Relaxed point defects in Hf5Al2C3 (R-3m)

Each is one defect in a periodic cell, named by the atoms that it adds and removes. Nearby atoms may have rearranged, and its site needn't be the most stable one. Unless it was free, the lattice is the bulk crystal's, which may come from another functional.

One interstitial Br atom (Al14BrC21Hf35), relaxed in r2SCAN with the lattice free:
71
Lattice="-1.6413 -8.5513 0.0028 9.8785 11.3958 -0.0025 -16.4618 -18.999 16.9072" pbc="T T T"
Hf 0.081 -0.007 0
Hf 5.038 2.834 0.014
C 0.094 -3.828 1.343
C 1.718 -0.946 1.343
C -1.566 -6.665 1.361
C 3.393 1.894 1.411
C 6.667 1.889 1.413
C 5.047 4.736 1.375
C 6.668 7.598 1.358
Hf 0.095 -1.96 2.512
Hf 3.344 -1.883 2.5
Hf 3.386 3.834 2.513
Hf -3.164 -7.584 2.587
Hf -1.565 -4.772 2.569
Hf 5.023 0.884 2.579
Hf 1.712 0.954 2.584
Br -4.69 -8.599 4.931
Al -1.546 -6.662 4.888
Al -3.456 -5.045 4.88
Al 0.265 -5.003 4.881
Al -1.438 -2.904 4.877
Al 1.899 -2.817 4.878
Al 0.448 -0.549 4.882
Al 3.195 -0.058 4.879
Hf -4.853 -10.521 7.169
Hf -6.477 -7.571 7.234
Hf -3.163 -7.596 7.165
Hf -1.558 -4.775 7.187
Hf 0.103 -1.979 7.244
Hf 1.718 0.947 7.168
Hf -6.535 -13.284 7.263
C -6.483 -9.511 8.405
C -3.202 -9.519 8.401
C -4.83 -6.663 8.446
C -8.156 -12.352 8.489
C -1.559 -6.67 8.458
C -3.21 -3.808 8.457
C 0.103 -3.834 8.482
Hf -9.78 -17.127 9.681
Hf -8.133 -14.266 9.731
Hf -6.497 -11.39 9.693
Hf -4.833 -8.573 9.656
Hf -3.197 -5.71 9.683
Hf -1.563 -2.869 9.684
Hf 0.075 -0.016 9.678
Al -11.424 -16.166 12.01
Al -9.821 -13.307 12.015
Al -6.453 -13.298 12.017
Al -8.159 -10.459 12.009
Al -4.834 -10.449 12.006
Al -6.481 -7.663 12.006
Al -3.218 -7.617 12.004
Hf -11.434 -14.263 14.348
Hf -8.139 -14.264 14.337
Hf -9.793 -11.41 14.344
Hf -6.495 -11.416 14.343
Hf -4.848 -8.563 14.345
Hf -13.079 -17.109 14.352
Hf -9.784 -17.115 14.354
C -13.077 -20.91 15.519
C -14.733 -18.059 15.518
C -11.433 -18.061 15.525
C -13.081 -15.212 15.519
C -9.787 -15.213 15.517
C -8.142 -12.363 15.518
C -6.498 -9.514 15.516
Hf -16.375 -24.718 16.907
Hf -14.724 -21.86 16.879
Hf -13.086 -18.997 16.903
Hf -9.787 -13.309 16.9
Hf -8.148 -10.468 16.9
